Relaxed point defects in Ag2SiS3 (Cmc21)

Each is one defect in a periodic cell, named by the atoms that it adds and removes. Nearby atoms may have rearranged, and its site needn't be the most stable one. Unless it was free, the lattice is the bulk crystal's, which may come from another functional.

One S vacancy (Ag24S35Si12, charge +2), relaxed in r2SCAN+rVV10:
71
Lattice="-11.3619 0 0 -5.681 10.5948 0 0 0 -12.4908" pbc="T T T"
Ag -9.75 7.966 -12.425
Ag -4.277 4.216 -12.286
S -10.705 4.254 -10.614
S -6.047 0.775 -10.473
S -5.793 8.029 -10.412
S -1.801 1.694 -10.306
S -7.415 5.076 -10.118
S -12.761 8.067 -10.112
S -9.379 8.779 -10.08
S -3.898 5.003 -9.967
Ag -4.26 2.472 -9.673
Ag -12.645 5.587 -9.456
Si -5.66 6.045 -9.52
Si -11.266 9.442 -9.543
Si -12.045 3.128 -9.381
Ag -14.985 8.749 -9.418
Ag -9.474 6.453 -9.26
Ag -7.106 2.897 -9.137
Ag -7.391 10.161 -9.081
S -11.306 2.641 -7.42
S -5.624 6.145 -7.298
S -11.436 9.604 -7.338
S -4 2.01 -7.132
S -13.169 5.518 -7.025
S -15.314 9.129 -7.004
S -7.543 1.97 -6.94
S -9.581 5.558 -6.929
S -7.503 9.087 -6.868
Si -5.728 1.023 -6.489
Ag -1.68 0.961 -6.405
Si -11.366 4.633 -6.419
Si -5.701 8.141 -6.425
Ag -7.236 4.379 -6.315
Ag -13.094 7.871 -6.272
Ag -9.754 7.922 -6.162
Ag -9.756 0.797 -6.133
Ag -4.013 4.246 -6.096
S -5.75 0.946 -4.257
S -11.512 4.518 -4.225
S -5.681 8.046 -4.195
S -1.767 1.515 -3.933
S -7.405 5.052 -3.873
S -13.147 8.55 -3.867
S -9.556 1.588 -3.823
S -3.845 5.097 -3.769
S -9.57 8.632 -3.76
Si -11.378 2.504 -3.4
Ag -9.734 6.173 -3.413
Si -11.385 9.551 -3.358
Ag -4.069 2.661 -3.27
Si -5.655 6.044 -3.333
Ag -15.375 9.77 -3.09
Ag -7.29 2.738 -2.982
Ag -7.333 9.814 -3.038
Ag -13.158 6.366 -2.731
S -11.327 2.606 -1.17
S -5.572 6.168 -1.093
S -11.483 9.687 -1.128
S -9.669 5.688 -0.89
S -4.016 1.984 -0.775
S -7.468 9.076 -0.655
S -15.237 9.07 -0.599
Ag -9.553 0.875 -0.54
S -7.486 2.211 -0.535
S -13.224 5.367 -0.436
Ag -1.691 0.911 -0.337
Si -11.32 4.59 -0.285
Si -5.781 1.041 -0.195
Ag -7.403 4.697 -0.153
Ag -12.961 7.854 -0.161
Si -5.684 8.131 -0.157

One S vacancy (Ag24S35Si12, charge -2), relaxed in r2SCAN+rVV10:
71
Lattice="-11.3619 0 0 -5.681 10.5948 0 0 0 -12.4908" pbc="T T T"
Ag -9.747 7.958 -12.381
Ag -3.88 4.119 -12.246
S -5.777 0.817 -10.488
S -1.92 1.266 -10.54
S -5.764 7.928 -10.497
S -11.466 4.251 -10.436
S -13.155 8.417 -10.069
S -9.835 1.257 -10.038
S -7.465 4.992 -10.047
S -3.896 4.97 -9.908
S -9.599 8.463 -9.935
Ag -7.74 2.55 -9.631
Si -11.406 9.428 -9.556
Ag -3.987 2.466 -9.544
Si -5.696 5.962 -9.54
Si -11.695 2.161 -9.42
Ag -9.899 5.981 -9.384
Ag -15.528 9.492 -9.239
Ag -12.941 6.114 -9.127
Ag -7.508 9.96 -9.034
S -5.552 6.219 -7.329
S -11.556 9.636 -7.339
S -3.809 1.825 -7.057
S -7.299 2.204 -7.121
Ag -12.194 2.18 -7.014
S -9.549 5.754 -6.869
S -12.926 5.228 -6.787
S -15.247 9.252 -6.766
S -7.364 9.341 -6.708
Si -5.661 1.055 -6.526
Ag -13.275 7.648 -6.428
Si -5.646 8.221 -6.423
Ag -7.315 4.597 -6.325
Ag -9.664 8.165 -6.321
Ag -9.588 2.283 -6.161
Ag -3.883 4.162 -6.226
Si -11.021 4.363 -6.179
S -5.801 0.946 -4.281
S -1.589 1.708 -4.241
S -5.799 7.946 -4.185
S -11.177 4.647 -3.941
S -3.855 5.02 -3.854
S -13.099 8.527 -3.931
S -7.394 4.992 -3.801
S -9.54 8.694 -3.833
S -9.557 1.488 -3.721
Ag -3.918 2.527 -3.425
Si -11.382 9.547 -3.381
Si -11.29 2.593 -3.296
Si -5.623 5.965 -3.31
Ag -15.472 9.632 -3.314
Ag -7.419 10.106 -3.146
Ag -7.389 2.688 -2.955
Ag -13.053 6.237 -3.005
Ag -9.475 6.385 -2.983
S -11.473 2.595 -1.099
S -5.492 6.02 -1.07
S -11.436 9.628 -1.128
S -4.021 1.957 -0.902
S -7.489 8.802 -0.92
S -15.335 9.087 -0.782
S -7.541 2.011 -0.551
S -13.199 5.533 -0.601
S -9.644 5.538 -0.594
Ag -1.705 0.633 -0.45
Si -5.748 1.005 -0.22
Si -5.673 8.022 -0.235
Ag -7.274 4.469 -0.06
Si -11.422 4.558 -0.091
Ag -13.09 7.966 -0.074
Ag -9.856 0.845 -0.008

One S vacancy (Ag24S35Si12, charge +1, atomic moments summing to 0.7 μB), loosely relaxed in r2SCAN+rVV10:
71
Lattice="-11.3619 0 0 -5.681 10.5948 0 0 0 -12.4908" pbc="T T T"
Ag -4.161 4.223 -12.292
Ag -9.648 7.767 -12.258
S -10.389 3.735 -10.79
S -5.966 0.802 -10.464
S -5.83 8.068 -10.39
S -1.801 1.668 -10.288
S -7.453 5.098 -10.114
S -12.873 8.174 -10.09
S -3.983 5.04 -9.969
S -9.44 8.625 -9.944
Ag -4.178 2.494 -9.659
Ag -9.891 6.087 -9.659
Si -12.139 3.346 -9.539
Ag -12.853 5.688 -9.474
Si -5.725 6.087 -9.504
Si -11.298 9.446 -9.531
Ag -15.079 8.86 -9.34
Ag -7.058 2.915 -9.142
Ag -7.438 10.146 -9.068
S -11.392 2.758 -7.535
S -5.643 6.181 -7.283
S -11.389 9.651 -7.321
S -4.036 2.084 -7.089
S -9.673 5.639 -7.102
S -7.564 1.998 -6.947
S -13.212 5.665 -6.919
S -15.317 9.192 -6.917
S -7.506 9.125 -6.819
Ag -1.675 1.045 -6.478
Si -5.75 1.062 -6.473
Si -11.421 4.685 -6.479
Ag -9.937 0.99 -6.377
Ag -7.405 4.461 -6.406
Si -5.705 8.175 -6.403
Ag -13.026 8.026 -6.2
Ag -3.941 4.316 -6.056
Ag -9.726 7.877 -6.089
S -11.449 4.49 -4.27
S -5.803 0.926 -4.239
S -5.661 8.031 -4.171
S -1.75 1.481 -3.994
S -9.554 1.485 -3.928
S -7.363 5.028 -3.908
S -3.814 5.073 -3.681
S -13.116 8.464 -3.74
S -9.544 8.66 -3.738
Si -11.343 2.462 -3.487
Ag -9.698 6.182 -3.479
Ag -4.047 2.598 -3.328
Si -5.635 6.028 -3.31
Si -11.377 9.535 -3.31
Ag -7.394 2.717 -3.004
Ag -15.347 9.735 -3.031
Ag -7.281 9.822 -3
Ag -13.095 6.241 -2.595
S -11.352 2.585 -1.28
S -5.545 6.171 -1.069
S -11.375 9.676 -1.083
S -9.579 5.629 -0.973
S -3.993 2.003 -0.806
S -7.477 9.069 -0.634
Ag -9.61 0.914 -0.513
S -7.472 2.169 -0.545
S -15.234 9.089 -0.54
Ag -1.66 0.917 -0.243
Si -5.738 1.046 -0.195
Si -11.154 4.49 -0.229
S -13.046 5.364 -0.214
Ag -7.326 4.645 -0.132
Ag -12.907 7.894 -0.146
Si -5.686 8.138 -0.133

One S vacancy (Ag24S35Si12, charge -1, atomic moments summing to 0.7 μB), relaxed in r2SCAN+rVV10:
71
Lattice="-11.3619 0 0 -5.681 10.5948 0 0 0 -12.4908" pbc="T T T"
Ag -9.777 0.845 -12.398
Ag -9.755 7.892 -12.373
Ag -3.95 4.157 -12.258
S -5.752 0.832 -10.498
S -5.783 7.982 -10.48
S -1.876 1.371 -10.44
S -11.426 4.304 -10.433
S -7.455 5.025 -10.064
S -13.122 8.441 -10.095
S -9.551 8.525 -9.952
S -9.751 1.321 -9.941
S -3.893 5.039 -9.932
Ag -7.576 2.596 -9.597
Ag -4.051 2.556 -9.561
Si -11.376 9.448 -9.555
Si -11.587 2.273 -9.461
Si -5.698 6.013 -9.542
Ag -9.837 6.075 -9.407
Ag -15.479 9.492 -9.277
Ag -12.947 6.164 -9.126
Ag -7.493 10.057 -8.956
S -5.598 6.236 -7.326
S -11.48 9.608 -7.332
S -3.843 1.908 -7.075
S -7.323 2.149 -7.09
Ag -12.332 2.063 -7.031
S -9.598 5.541 -6.926
S -13.031 5.23 -6.813
S -15.264 9.283 -6.785
S -7.404 9.307 -6.679
Si -5.651 1.027 -6.515
Ag -13.277 7.684 -6.44
Si -5.648 8.233 -6.408
Ag -9.722 2.118 -6.278
Ag -7.293 4.531 -6.304
Ag -9.61 7.959 -6.315
Ag -4.048 4.224 -6.185
Si -11.183 4.312 -6.228
S -5.779 0.921 -4.28
S -1.616 1.653 -4.224
S -5.762 7.959 -4.174
S -11.206 4.581 -4.007
S -13.092 8.504 -3.939
S -9.533 8.658 -3.859
S -9.554 1.486 -3.792
S -7.394 4.999 -3.807
S -3.859 5.01 -3.809
Ag -3.937 2.518 -3.405
Si -11.368 9.515 -3.39
Si -11.301 2.536 -3.312
Si -5.627 5.977 -3.3
Ag -15.425 9.644 -3.288
Ag -7.411 10.064 -3.093
Ag -7.384 2.673 -2.998
Ag -13.046 6.229 -2.99
Ag -9.508 6.348 -3.03
S -11.424 2.554 -1.099
S -5.522 6.063 -1.062
S -11.407 9.616 -1.137
S -4.006 1.972 -0.879
S -7.506 8.878 -0.842
S -15.328 9.115 -0.761
S -7.523 2.002 -0.591
S -13.197 5.502 -0.602
S -9.636 5.504 -0.639
Ag -1.73 0.71 -0.384
Si -5.735 0.994 -0.235
Si -5.681 8.066 -0.218
Ag -7.249 4.444 -0.061
Si -11.413 4.534 -0.128
Ag -13.085 7.947 -0.104

One Ag vacancy (Ag23S36Si12, charge -1), loosely relaxed in r2SCAN+rVV10:
71
Lattice="-11.3619 0 0 -5.681 10.5948 0 0 0 -12.4908" pbc="T T T"
Ag -4.03 4.386 -12.456
Ag -9.639 7.886 -12.414
S -11.432 4.467 -10.49
S -5.696 7.972 -10.469
S -5.663 0.923 -10.448
S -9.624 1.504 -10.334
S -1.764 1.504 -10.117
S -7.427 4.989 -10.135
S -13.106 8.583 -10.11
S -3.889 5.037 -10.031
S -9.55 8.559 -10.003
Si -11.321 2.449 -9.655
Si -5.687 5.99 -9.59
Si -11.339 9.533 -9.573
Ag -9.734 6.121 -9.515
Ag -15.429 9.786 -9.521
Ag -7.525 2.608 -9.373
Ag -4.042 2.631 -9.447
Ag -13.039 6.254 -9.302
Ag -7.321 9.769 -9.312
S -11.288 2.604 -7.394
S -5.672 6.128 -7.349
S -11.315 9.668 -7.333
S -15.286 9.073 -7.051
S -3.917 2.02 -6.974
S -9.604 5.567 -7.017
S -7.471 2.006 -6.933
S -13.143 5.552 -6.903
S -7.459 9.101 -6.894
Si -11.353 4.577 -6.468
Si -5.677 8.12 -6.458
Si -5.684 1.058 -6.441
Ag -7.318 4.416 -6.361
Ag -1.567 0.933 -6.344
Ag -12.985 7.979 -6.327
Ag -9.684 0.787 -6.189
Ag -4.01 4.361 -6.19
Ag -9.669 7.882 -6.178
S -5.734 0.942 -4.206
S -11.379 4.469 -4.231
S -5.679 7.998 -4.221
S -1.748 1.534 -3.869
S -7.42 5.013 -3.887
S -13.131 8.602 -3.861
S -9.567 1.52 -3.81
S -3.883 5.051 -3.785
S -9.558 8.592 -3.788
Si -11.343 2.488 -3.298
Si -5.675 6.006 -3.32
Si -11.353 9.541 -3.318
Ag -4.082 2.633 -3.21
Ag -9.717 6.162 -3.224
Ag -13.026 6.268 -3.06
Ag -15.463 9.738 -3.071
Ag -7.339 9.803 -3.036
Ag -7.384 2.736 -2.913
S -11.237 2.585 -1.086
S -5.716 6.144 -1.096
S -11.288 9.653 -1.096
S -3.94 2.029 -0.741
S -13.147 5.567 -0.667
S -9.599 5.567 -0.75
S -7.564 1.867 -0.602
S -7.451 9.097 -0.644
S -15.293 9.255 -0.617
Si -5.71 1.056 -0.206
Si -11.363 4.577 -0.235
Si -5.628 8.165 -0.218
Ag -1.583 0.943 -0.123
Ag -7.331 4.307 -0.136
Ag -13.073 8.019 -0.131

One Si vacancy (Ag24S36Si11, charge -4), loosely relaxed in r2SCAN+rVV10:
71
Lattice="-11.3619 0 0 -5.681 10.5948 0 0 0 -12.4908" pbc="T T T"
Ag -3.709 4.219 -12.38
Ag -9.456 7.983 -12.276
Ag -12.892 7.994 -12.247
Ag -9.233 0.264 -12.147
Ag -0.628 0.666 -11.696
S -10.835 4.447 -10.725
S -6.211 0.708 -10.515
S -5.634 7.913 -10.516
S -2.285 1.897 -10.316
S -7.55 5.039 -10.078
S -9.309 8.916 -9.971
S -10.071 0.83 -9.909
S -4.006 4.846 -9.947
Ag -8.481 2.711 -9.783
S -12.653 7.913 -9.796
Si -5.713 5.932 -9.659
Ag -9.779 6.452 -9.603
Ag -14.694 9.255 -9.602
Si -11.268 9.447 -9.55
Ag -4.623 2.329 -9.474
Ag -12.817 3.972 -9.246
Ag -1.535 0.081 -8.915
S -5.766 6.201 -7.391
S -11.086 2.729 -7.329
S -11.39 9.732 -7.311
S -7.495 2.07 -7.146
S -13.116 5.464 -7.075
S -3.968 2.113 -6.959
S -9.695 5.799 -7.039
S -15.23 9.058 -6.934
S -7.385 9.282 -6.911
Ag -7.564 4.465 -6.6
Si -5.742 1.168 -6.505
Si -5.67 8.173 -6.486
Si -11.326 4.575 -6.434
Ag -12.952 7.81 -6.365
Ag -9.643 0.876 -6.27
Ag -1.41 1.183 -6.301
Ag -4.058 4.536 -6.336
Ag -9.606 8.101 -6.176
S -5.88 1.041 -4.234
S -11.282 4.602 -4.199
S -5.937 7.992 -4.24
S -7.407 4.98 -4.025
S -1.822 1.768 -3.863
S -3.911 5.113 -3.859
S -13.089 8.58 -3.929
S -9.654 1.496 -3.777
S -9.514 8.899 -3.776
Ag -9.507 6.421 -3.595
Si -5.718 6.011 -3.356
Si -11.358 2.621 -3.259
Ag -15.589 9.656 -3.311
Si -11.408 9.656 -3.337
Ag -4.271 2.76 -3.074
Ag -13.016 6.229 -3.106
Ag -7.534 2.768 -2.96
Ag -7.373 10.149 -2.82
S -11.224 2.782 -1.12
S -9.665 5.911 -1.075
S -5.811 6.053 -1.136
S -11.488 9.676 -1.113
S -15.15 8.76 -0.95
S -4.006 1.903 -0.731
S -13.134 5.647 -0.667
S -7.608 2.05 -0.582
S -7.236 9.299 -0.538
Si -5.8 1.057 -0.189
Si -11.257 4.786 -0.227
Si -5.605 8.028 -0.218
Ag -7.726 4.54 -0.089

One Si vacancy (Ag24S36Si11, charge -3, atomic moments summing to 0.8 μB), loosely relaxed in r2SCAN+rVV10:
71
Lattice="-11.3619 0 0 -5.681 10.5948 0 0 0 -12.4908" pbc="T T T"
Ag -12.841 8.002 -12.268
Ag -9.42 7.957 -12.232
Ag -9.134 0.189 -12.13
Ag -0.529 0.639 -11.713
S -10.94 4.432 -10.683
S -6.12 0.773 -10.478
S -5.625 7.91 -10.501
S -2.182 1.969 -10.444
S -7.584 5.052 -10.062
S -4.061 4.82 -10.037
S -10.037 0.811 -9.931
S -9.291 8.919 -9.949
Ag -8.486 2.71 -9.772
S -12.614 7.936 -9.816
Si -5.739 5.932 -9.644
Ag -9.829 6.437 -9.587
Ag -14.689 9.212 -9.582
Si -11.246 9.479 -9.535
Ag -4.47 2.316 -9.412
Ag -12.892 3.964 -9.197
Ag -1.605 0.073 -9.014
S -11.183 2.736 -7.361
S -5.741 6.196 -7.391
S -11.382 9.74 -7.306
S -7.482 2.088 -7.159
S -13.121 5.511 -7.095
S -9.701 5.78 -7.05
S -15.241 9.09 -6.951
S -7.401 9.269 -6.966
S -3.953 2.102 -6.927
Ag -7.548 4.482 -6.58
Si -5.748 1.167 -6.488
Si -5.674 8.185 -6.507
Si -11.346 4.589 -6.434
Ag -12.962 7.858 -6.368
Ag -9.656 0.924 -6.312
Ag -1.409 1.116 -6.293
Ag -4.005 4.531 -6.309
Ag -9.615 8.071 -6.168
S -5.928 8.003 -4.261
S -5.854 1.042 -4.223
S -11.296 4.604 -4.206
S -7.428 4.984 -4.019
S -1.822 1.75 -3.865
S -13.086 8.593 -3.925
S -9.662 1.502 -3.81
S -3.921 5.106 -3.837
S -9.505 8.859 -3.779
Ag -9.528 6.391 -3.488
Si -5.732 6.018 -3.376
Si -11.366 2.615 -3.27
Si -11.389 9.646 -3.336
Ag -15.591 9.672 -3.303
Ag -4.234 2.732 -3.054
Ag -13.022 6.25 -3.093
Ag -7.544 2.767 -2.966
Ag -7.378 10.128 -2.823
S -11.215 2.77 -1.123
S -5.888 6.071 -1.146
S -11.413 9.677 -1.102
S -9.67 5.864 -0.981
S -15.141 8.724 -0.962
S -3.993 1.972 -0.67
S -13.167 5.649 -0.665
S -7.593 2.006 -0.602
S -7.227 9.312 -0.524
Si -5.769 1.061 -0.184
Si -11.317 4.758 -0.218
Si -5.599 8.032 -0.21
Ag -3.971 4.409 -0.056
Ag -7.719 4.453 -0.046

One interstitial S atom (Ag24S37Si12, charge -2), loosely relaxed in r2SCAN+rVV10:
73
Lattice="-11.3619 0 0 -5.681 10.5948 0 0 0 -12.4908" pbc="T T T"
Ag -9.67 0.838 -12.371
Ag -9.741 7.892 -12.419
Ag -3.813 4.294 -12.338
Ag -12.908 7.878 -12.349
S -10.492 4.071 -10.991
S -5.592 1.065 -10.45
S -6.178 7.953 -10.483
S -1.764 1.482 -10.295
S -7.484 4.878 -10.084
S -3.916 5.403 -10.105
S -9.638 8.611 -10.043
S -13.207 8.835 -10.028
S -9.734 1.278 -9.916
Ag -10.103 6.187 -9.716
Ag -3.843 2.904 -9.608
Si -5.823 5.993 -9.608
Si -11.363 9.681 -9.576
Si -11.456 2.563 -9.506
Ag -7.573 2.487 -9.415
Ag -15.951 9.535 -9.429
Ag -7.581 9.991 -9.055
Ag -13.148 6.746 -8.775
S -12.65 4.278 -8.742
S -5.843 6.066 -7.356
S -11.069 9.845 -7.37
S -9.802 5.5 -7.259
S -11.116 2.319 -7.232
S -3.945 2.281 -7.039
S -15.321 8.937 -7.039
S -7.477 2.018 -6.921
Si -11.631 4.462 -6.833
S -7.541 9.009 -6.771
Ag -1.777 0.952 -6.534
Si -5.634 1.215 -6.461
Ag -7.656 4.452 -6.428
Si -5.726 8.029 -6.439
Ag -3.958 4.661 -6.29
Ag -12.752 8.389 -6.332
S -13.137 5.917 -6.224
Ag -9.537 0.632 -6.145
Ag -9.729 7.612 -6.067
S -11.235 4.228 -4.411
S -5.717 0.986 -4.22
S -5.648 7.862 -4.215
S -1.675 1.362 -3.984
S -7.466 4.966 -3.916
S -13.094 8.525 -3.789
S -9.581 8.668 -3.799
S -9.52 1.222 -3.728
S -3.941 4.884 -3.715
Ag -9.87 6.175 -3.58
Si -11.267 2.346 -3.451
Si -5.705 5.876 -3.304
Ag -12.922 5.974 -3.28
Si -11.383 9.587 -3.312
Ag -3.875 2.444 -3.247
Ag -7.489 2.646 -3.063
Ag -7.211 9.645 -3.134
Ag -15.418 9.445 -2.997
S -11.214 2.606 -1.274
S -9.586 5.73 -1.101
S -5.645 6.094 -1.073
S -11.396 9.729 -1.076
S -3.885 2.025 -0.757
S -13.06 5.556 -0.709
S -7.509 9.101 -0.732
S -7.472 2.091 -0.607
S -15.305 9.005 -0.532
Si -11.218 4.611 -0.396
Ag -1.421 0.923 -0.228
Si -5.675 1.129 -0.195
Si -5.776 8.085 -0.181
Ag -7.469 4.572 -0.114

One interstitial S atom (Ag24S37Si12, charge -1, atomic moments summing to 0.8 μB), loosely relaxed in r2SCAN+rVV10:
73
Lattice="-11.3619 0 0 -5.681 10.5948 0 0 0 -12.4908" pbc="T T T"
Ag -9.656 0.807 -12.388
Ag -3.823 4.357 -12.449
Ag -12.903 7.867 -12.39
Ag -9.693 7.886 -12.444
S -10.705 4.242 -10.896
S -5.695 1.033 -10.454
S -6.11 7.969 -10.481
S -1.793 1.568 -10.245
S -3.928 5.337 -10.151
S -7.514 4.913 -10.115
S -9.583 8.672 -10.084
S -9.745 1.37 -9.971
S -13.161 8.699 -10.018
Ag -3.997 2.859 -9.623
Si -5.815 5.983 -9.636
Ag -9.939 6.264 -9.622
Si -11.352 9.647 -9.577
Si -11.465 2.613 -9.485
Ag -15.877 9.609 -9.476
Ag -7.598 2.558 -9.369
Ag -7.539 10.03 -9.075
Ag -13.123 6.642 -8.689
S -12.795 4.227 -8.519
S -5.817 6.057 -7.381
S -11.088 9.794 -7.367
S -11.035 2.314 -7.223
S -9.802 5.497 -7.215
S -15.302 8.915 -7.097
S -3.922 2.23 -7.038
S -7.469 1.983 -6.91
S -7.522 9.003 -6.819
Si -11.589 4.422 -6.733
Ag -1.689 0.936 -6.511
Si -5.619 1.174 -6.468
Ag -7.617 4.425 -6.469
Si -5.712 8.024 -6.47
Ag -4.009 4.595 -6.265
Ag -12.807 8.427 -6.268
S -13.126 5.925 -6.155
Ag -9.512 0.556 -6.119
Ag -9.694 7.635 -6.062
S -11.176 4.247 -4.382
S -5.75 0.96 -4.229
S -5.645 7.876 -4.243
S -1.703 1.408 -3.992
S -7.47 4.982 -3.961
S -9.562 8.689 -3.813
S -9.528 1.253 -3.739
S -3.966 4.859 -3.716
S -13.095 8.509 -3.732
Ag -12.942 5.919 -3.462
Ag -9.82 6.213 -3.517
Si -11.286 2.342 -3.43
Si -5.719 5.896 -3.326
Si -11.373 9.578 -3.299
Ag -3.956 2.425 -3.227
Ag -7.486 2.687 -3.066
Ag -7.21 9.7 -3.13
Ag -15.435 9.48 -3.029
S -11.224 2.597 -1.249
S -9.587 5.696 -1.067
S -5.687 6.104 -1.101
S -11.374 9.71 -1.07
S -13.062 5.58 -0.871
S -3.888 2.025 -0.74
S -7.483 9.12 -0.738
S -7.476 2.064 -0.635
S -15.286 8.993 -0.571
Si -11.256 4.609 -0.413
Ag -1.447 0.925 -0.166
Si -5.677 1.115 -0.198
Si -5.756 8.087 -0.186
Ag -7.465 4.522 -0.134

One interstitial Ag atom (Ag25S36Si12, charge +1), loosely relaxed in r2SCAN+rVV10:
73
Lattice="-11.3619 0 0 -5.681 10.5948 0 0 0 -12.4908" pbc="T T T"
Ag -4.019 4.574 -12.43
Ag -9.493 0.529 -12.237
Ag -9.581 7.788 -12.238
Ag -6.377 10.451 -11.252
S -5.657 7.894 -10.56
S -5.888 0.947 -10.452
S -11.161 4.585 -10.478
S -1.796 1.851 -10.252
S -7.381 5.013 -10.242
S -13.072 8.497 -10.099
S -9.585 1.552 -9.977
S -3.846 4.923 -9.963
S -9.478 8.814 -9.991
Si -11.337 2.624 -9.559
Si -5.618 5.939 -9.605
Ag -15.425 9.669 -9.598
Ag -9.471 6.368 -9.517
Si -11.38 9.566 -9.545
Ag -12.955 6.122 -9.385
Ag -4.329 2.554 -9.335
Ag -7.46 2.866 -9.105
Ag -7.786 10.449 -8.821
S -5.752 6.131 -7.387
S -11.245 2.668 -7.346
S -11.317 9.644 -7.314
S -9.63 5.625 -7.081
S -15.27 9.039 -7.145
S -7.513 1.909 -6.851
S -3.9 2.006 -6.91
S -13.168 5.613 -6.93
S -7.48 9.122 -6.784
Ag -7.451 4.361 -6.459
Si -11.382 4.657 -6.489
Si -5.67 8.127 -6.516
Si -5.673 1.031 -6.412
Ag -4.039 4.423 -6.315
Ag -12.98 8.007 -6.266
Ag -1.456 0.99 -6.203
Ag -9.697 7.854 -6.081
Ag -9.636 0.58 -5.997
S -11.355 4.532 -4.254
S -5.57 7.995 -4.281
S -5.822 0.927 -4.196
S -7.402 5.1 -4.03
S -9.529 1.631 -3.786
S -1.748 1.585 -3.787
S -3.857 4.984 -3.847
S -13.055 8.541 -3.802
S -9.487 8.673 -3.753
Si -5.62 5.989 -3.421
Si -11.325 2.571 -3.322
Ag -9.661 6.227 -3.348
Si -11.313 9.56 -3.29
Ag -15.313 9.798 -3.285
Ag -4.28 2.623 -3.219
Ag -7.167 9.73 -3.197
Ag -13.036 6.173 -3.076
Ag -7.43 2.945 -2.91
S -5.729 6.064 -1.19
S -11.233 2.651 -1.1
S -11.166 9.686 -1.063
Ag -1.911 1.017 -0.954
S -9.616 5.626 -0.867
S -15.212 8.965 -0.886
S -7.56 1.897 -0.679
S -4.066 2.208 -0.705
S -7.397 9.047 -0.68
S -13.133 5.608 -0.635
Si -5.607 8.014 -0.283
Si -5.721 1.056 -0.179
Ag -7.471 4.346 -0.203
Si -11.344 4.639 -0.223
Ag -12.822 8.03 -0.089

One interstitial Si atom (Ag24S36Si13, charge +2), loosely relaxed in r2SCAN+rVV10:
73
Lattice="-11.3619 0 0 -5.681 10.5948 0 0 0 -12.4908" pbc="T T T"
Ag -7.66 4.244 -12.415
Ag -9.56 7.829 -12.413
Si -10.884 0.69 -11.496
S -5.555 1.009 -10.451
S -5.714 7.975 -10.499
S -1.397 1.397 -10.354
S -11.553 4.582 -10.391
S -13.167 8.756 -10.175
S -9.525 1.741 -10.06
S -7.444 5.103 -10.08
S -3.837 5.086 -10.085
S -9.61 8.596 -10.045
Si -5.631 6.011 -9.563
Si -11.363 9.614 -9.555
Ag -9.821 6.204 -9.454
Ag -15.542 9.774 -9.461
Si -11.328 2.691 -9.419
Ag -4.115 2.781 -9.313
Ag -7.424 9.732 -9.347
Ag -7.162 2.871 -9.133
Ag -13.241 6.572 -9.075
S -11.365 2.603 -7.273
S -5.619 6.129 -7.343
S -11.297 9.642 -7.333
S -3.909 2.019 -6.97
S -9.634 5.542 -7.016
S -15.325 9.102 -7.046
S -7.514 9.094 -6.951
S -7.52 1.921 -6.901
S -13.223 5.516 -6.832
Ag -7.314 4.386 -6.474
Si -5.735 8.12 -6.479
Si -5.684 1.03 -6.447
Si -11.395 4.635 -6.4
Ag -1.626 0.867 -6.27
Ag -13.015 7.968 -6.347
Ag -9.653 7.834 -6.154
Ag -4.049 4.263 -5.964
Ag -9.652 0.674 -5.927
S -5.79 8.007 -4.266
S -5.692 0.966 -4.228
S -11.394 4.497 -4.175
S -7.425 4.98 -4.022
S -13.072 8.619 -3.876
S -1.764 1.526 -3.833
S -9.524 8.583 -3.789
S -3.866 5.174 -3.655
S -9.559 1.579 -3.648
Si -11.3 9.572 -3.357
Si -11.381 2.517 -3.284
Ag -4.088 2.712 -3.312
Si -5.741 6.011 -3.349
Ag -9.623 6.158 -3.25
Ag -15.429 9.711 -3.31
Ag -12.907 6.315 -3.007
Ag -7.342 9.754 -3.047
Ag -7.316 2.804 -2.929
S -6.167 6.061 -1.15
S -15.231 8.334 -1.104
S -11.071 9.769 -1.126
S -11.456 2.664 -1.023
S -9.687 5.542 -0.759
Ag -2.081 1.001 -0.7
S -4.104 2.38 -0.744
Ag -8.998 0.008 -0.639
S -7.542 1.899 -0.627
S -13.187 5.721 -0.597
S -7.438 9.164 -0.576
Si -5.738 7.988 -0.258
Si -5.647 1.108 -0.177
Si -11.472 4.658 -0.167
Ag -4.204 4.812 -0.088
Ag -12.658 8.122 -0.074
